Relaxed structures: V5B2Ge

One point defect at a time was put into V5B2Ge: V vacancy (14-fold site); B interstitial; O interstitial. The perfect cell has 32 atoms. Its lattice was held, and the atoms relaxed.

V5B2Ge (I4/mcm), relaxed in r2SCAN:
{"group": "I4/mcm", "cell": {"a": 5.787, "c": 10.816}, "sites": [["B", "8h", 0.1162, 0.3838, 0], ["Ge", "4a", 0, 0, 0.25], ["V", "4c", 0, 0, 0], ["V", "16l", 0.1684, 0.3316, 0.3652]]}

V5B2Ge (I4/mcm), relaxed in PBEsol:
{"group": "I4/mcm", "cell": {"a": 5.757, "c": 10.764}, "sites": [["B", "8h", 0.1166, 0.3834, 0], ["Ge", "4a", 0, 0, 0.25], ["V", "4c", 0, 0, 0], ["V", "16l", 0.1683, 0.3317, 0.3653]]}

A neutral V vacancy (14-fold site) in V5B2Ge (I4/mcm), 32-atom cell, relaxed in r2SCAN:
{"group": "C2/m", "cell": {"a": 8.184, "b": 10.816, "c": 8.184, "beta": 90.0}, "sites": [["B", "4i", 0.1345, 0.5, 0.7507], ["B", "4i", 0.139, 0, 0.2552], ["B", "4i", 0.2437, 0.5, 0.1395], ["B", "4i", 0.2496, 0, 0.634], ["Ge", "4g", 0, 0.2559, 0], ["Ge", "4h", 0, 0.2468, 0.5], ["V", "2b", 0, 0.5, 0], ["V", "2c", 0, 0, 0.5], ["V", "2d", 0, 0.5, 0.5], ["V", "8j", 0.0769, 0.1304, 0.7572], ["V", "8j", 0.0806, 0.3651, 0.2525], ["V", "8j", 0.2417, 0.1295, 0.0756], ["V", "8j", 0.2482, 0.3648, 0.581]]}

A neutral V vacancy (14-fold site) in V5B2Ge (I4/mcm), 32-atom cell, relaxed in PBEsol:
{"group": "C2/m", "cell": {"a": 8.142, "b": 10.764, "c": 8.142, "beta": 90.0}, "sites": [["B", "4i", 0.1341, 0.5, 0.751], ["B", "4i", 0.1385, 0, 0.2556], ["B", "4i", 0.2436, 0.5, 0.1388], ["B", "4i", 0.2492, 0, 0.6337], ["Ge", "4g", 0, 0.2558, 0], ["Ge", "4h", 0, 0.2469, 0.5], ["V", "2b", 0, 0.5, 0], ["V", "2c", 0, 0, 0.5], ["V", "2d", 0, 0.5, 0.5], ["V", "8j", 0.0772, 0.1306, 0.7569], ["V", "8j", 0.0809, 0.365, 0.2523], ["V", "8j", 0.2422, 0.1301, 0.0762], ["V", "8j", 0.2484, 0.3649, 0.5811]]}

A neutral B interstitial in V5B2Ge (I4/mcm), 32-atom cell, relaxed in r2SCAN:
33
Lattice="-2.8935 2.8935 5.4079 2.8935 -2.8935 5.4079 5.7869 5.7869 0" pbc="T T T"
V 2.91 2.914 0.062
V 3.863 4.797 1.444
V 1.951 0.945 1.53
Ge 2.889 2.895 2.722
Ge 5.787 5.742 2.693
V 1.951 -0.97 3.906
V 4.796 3.849 3.934
V 3.872 0.972 3.962
V 0.948 1.937 3.953
V 1.929 4.817 3.978
V 3.917 6.792 3.963
B 6.411 3.503 5.327
B 2.208 0.651 5.378
B 5.098 2.203 5.403
V 2.892 2.883 5.429
B 3.576 5.106 5.407
V 5.784 5.77 5.376
B 2.246 6.45 5.416
V 2.914 8.651 5.398
B 3.529 -0.632 5.457
B -0.639 2.231 5.481
B 0.701 3.56 5.48
V 1.851 -1.164 6.665
V 3.816 0.947 6.92
V 1.028 1.874 6.9
V 4.829 3.85 6.853
V 1.943 4.824 6.899
V 3.896 6.735 6.873
Ge 0.028 -0.02 8.113
B 2.227 -0.043 8.139
Ge 2.914 2.921 8.136
V 3.89 4.801 9.347
V 1.923 1.145 9.578

A neutral B interstitial in V5B2Ge (I4/mcm), 32-atom cell, relaxed in PBEsol:
33
Lattice="-2.8786 2.8786 5.3822 2.8786 -2.8786 5.3822 5.7571 5.7571 0" pbc="T T T"
V 2.893 2.898 0.061
V 3.843 4.773 1.436
V 1.939 0.942 1.52
Ge 2.875 2.88 2.709
Ge 5.758 5.714 2.681
V 1.94 -0.964 3.888
V 3.852 0.967 3.944
V 0.946 1.928 3.938
V 4.77 3.83 3.915
V 3.897 6.758 3.944
V 1.919 4.792 3.96
B 6.379 3.487 5.299
B 3.512 -0.632 5.432
B 2.195 0.65 5.356
B 5.07 2.189 5.377
V 2.878 2.869 5.402
B 3.56 5.079 5.381
V 5.753 5.74 5.351
B 2.231 6.42 5.389
V 2.896 8.608 5.372
B -0.639 2.217 5.453
B 0.702 3.544 5.456
V 1.836 -1.161 6.63
V 4.804 3.83 6.819
V 3.875 6.701 6.839
V 3.798 0.941 6.887
V 1.022 1.864 6.869
V 1.933 4.799 6.865
Ge 0.026 -0.019 8.075
B 2.23 -0.048 8.102
Ge 2.899 2.905 8.096
V 3.869 4.775 9.302
V 1.912 1.142 9.536

A neutral O interstitial in V5B2Ge (I4/mcm), 32-atom cell, relaxed in r2SCAN:
33
Lattice="-2.8935 2.8935 5.4079 2.8935 -2.8935 5.4079 5.7869 5.7869 0" pbc="T T T"
V 1.963 0.957 1.471
V 3.86 4.847 1.46
O 0.009 2.912 2.715
Ge 2.94 2.914 2.709
Ge 5.794 5.767 2.709
V 1.94 -0.944 3.953
V 3.864 0.98 3.953
V 0.996 1.924 3.983
V 4.817 3.891 3.96
V 1.968 4.871 3.955
V 3.836 6.74 3.955
V 2.898 -2.877 5.414
B 3.57 -0.649 5.421
V 0.006 0.014 5.414
V 5.798 0.022 5.414
B 2.235 0.686 5.421
B -0.683 2.22 5.419
B 5.136 2.252 5.389
V 2.906 2.914 5.414
B 0.7 3.604 5.419
B 6.455 3.572 5.389
B 3.583 5.124 5.427
B 2.221 6.486 5.427
V 1.911 -0.973 6.848
V 3.893 1.01 6.847
V 0.947 1.973 6.879
V 4.837 3.87 6.868
V 1.933 4.836 6.869
V 3.871 6.774 6.869
Ge 2.904 2.95 8.117
Ge 5.757 5.804 8.117
V 1.915 1.006 9.391
V 3.881 4.827 9.368

A neutral O interstitial in V5B2Ge (I4/mcm), 32-atom cell, relaxed in PBEsol:
33
Lattice="-2.8786 2.8786 5.3822 2.8786 -2.8786 5.3822 5.7571 5.7571 0" pbc="T T T"
V 1.949 0.956 1.461
V 3.841 4.822 1.453
O 0.009 2.897 2.703
Ge 2.924 2.898 2.696
Ge 5.764 5.738 2.696
V 1.93 -0.939 3.935
V 3.844 0.975 3.935
V 4.792 3.871 3.941
V 1.954 4.843 3.937
V 3.82 6.708 3.937
V 0.991 1.915 3.963
V 2.883 -2.864 5.388
B 3.554 -0.649 5.395
V 0.005 0.014 5.388
V 5.769 0.023 5.388
B 2.22 0.685 5.395
B -0.682 2.206 5.395
B 5.106 2.237 5.363
V 2.892 2.901 5.388
B 0.699 3.588 5.395
B 6.425 3.557 5.363
B 3.567 5.095 5.4
B 2.207 6.456 5.4
V 1.902 -0.967 6.818
V 3.872 1.004 6.817
V 0.946 1.959 6.844
V 4.812 3.851 6.835
V 1.923 4.811 6.835
V 3.851 6.74 6.835
Ge 2.888 2.934 8.078
Ge 5.728 5.774 8.078
V 1.905 1 9.345
V 3.861 4.801 9.324
